Crystal record: Rb2SnH6 (Fm-3m)

Rb2SnH6 was modelled from K2SiH6 (Fm-3m; itself a constructed crystal) by replacing Si by Sn, then replacing K by Rb.

Method
The geometry is from r2SCAN (our DFT code, 500 eV cutoff) under symmetry constraints. Single-point runs followed with the hybrid HSE06 (VASP) and LDA+SOC (GPAW). Values from PBEsol (our DFT code) follow a separate relaxation.

Computing times, on virtual CPUs of a shared Intel Xeon server
Method | k-points | One run
r2SCAN (our DFT code) | 7×7×7 | 58 s on 1 CPU
r2SCAN (VASP) | 7×7×7 | not given
PBEsol (our DFT code) | 7×7×7 | 28 s on 1 CPU
LDA+SOC (GPAW) | 7×7×7 | not given
MGGAC (VASP) | 7×7×7 | not given
r2SCAN+SOC (our DFT code) | 7×7×7 | 78 s on 1 CPU
HSE06 (VASP) | 6×6×6 | not given
RPA@r2SCAN (VASP) | n/a | not given
One run is the wall time to compute the 9-atom cell from scratch, at fixed geometry with those k-points, plus any analysis of its bands, orbitals and charges, which differs between methods. HSE06 (VASP) takes its exact exchange from every second k-point along each axis. The RPA's time for a cell covers about twenty starts of its program, on the primitive cell and several k-meshes, which count as one run.

Structure
The crystal is cubic (Fm-3m). Its primitive cell in extended XYZ format, in Å:
9
Lattice="0 4.2739 4.2739 4.2739 0 4.2739 4.2739 4.2739 0" pbc="T T T"
H 1.87 4.274 4.274
H 6.678 4.274 4.274
H 4.274 1.87 4.274
H 4.274 6.678 4.274
H 4.274 4.274 1.87
H 4.274 4.274 6.678
Sn 0 0 0
Rb 2.137 2.137 2.137
Rb 6.411 6.411 6.411

Sn has 6 H at 1.87 Å.

Stability
At 0 K, PBEsol finds no imaginary vibration at the zone centre. The RPA's numerical error is about 5 meV per atom in a crystal with a clear gap and 15 in one without, or at times three times that, so it doesn't resolve smaller differences. In RPA@r2SCAN (VASP), at the r2SCAN geometry, this crystal's formation energy from the elements is −0.041 eV/atom.

Properties
Property | Method and value
Band gap (eV) | r2SCAN gives 1.89, HSE06 gives 2.44, PBEsol gives 1.20, LDA+SOC gives 1.01
Formation energy (eV/atom) | r2SCAN gives −0.069, PBEsol gives −0.037
Volume per atom (Å³) | r2SCAN gives 17.35, PBEsol gives 16.48
Bulk modulus (GPa) | PBEsol gives 15
Harmonic-mean electron mass (m_e) | r2SCAN gives 0.412, PBEsol gives 0.395
Harmonic-mean hole mass (m_e) | r2SCAN gives 1.09, PBEsol gives 0.91
Shear modulus (GPa) | PBEsol gives 8
Debye temperature from elasticity (K) | PBEsol gives 202

In r2SCAN the gap is indirect; the valence edge is mainly H s. The cohesive energies that follow leave out zero-point motion and spin-orbit coupling. Auxiliary-field quantum Monte Carlo (AFQMC, in our DFT code with VASP) gives a cohesive energy of 2.17 ± 0.05 eV/atom at the r2SCAN geometry, while PBEsol gives 2.15, r2SCAN gives 2.14, Hartree-Fock gives 1.45 and the RPA on Hartree-Fock's orbitals gives 1.99.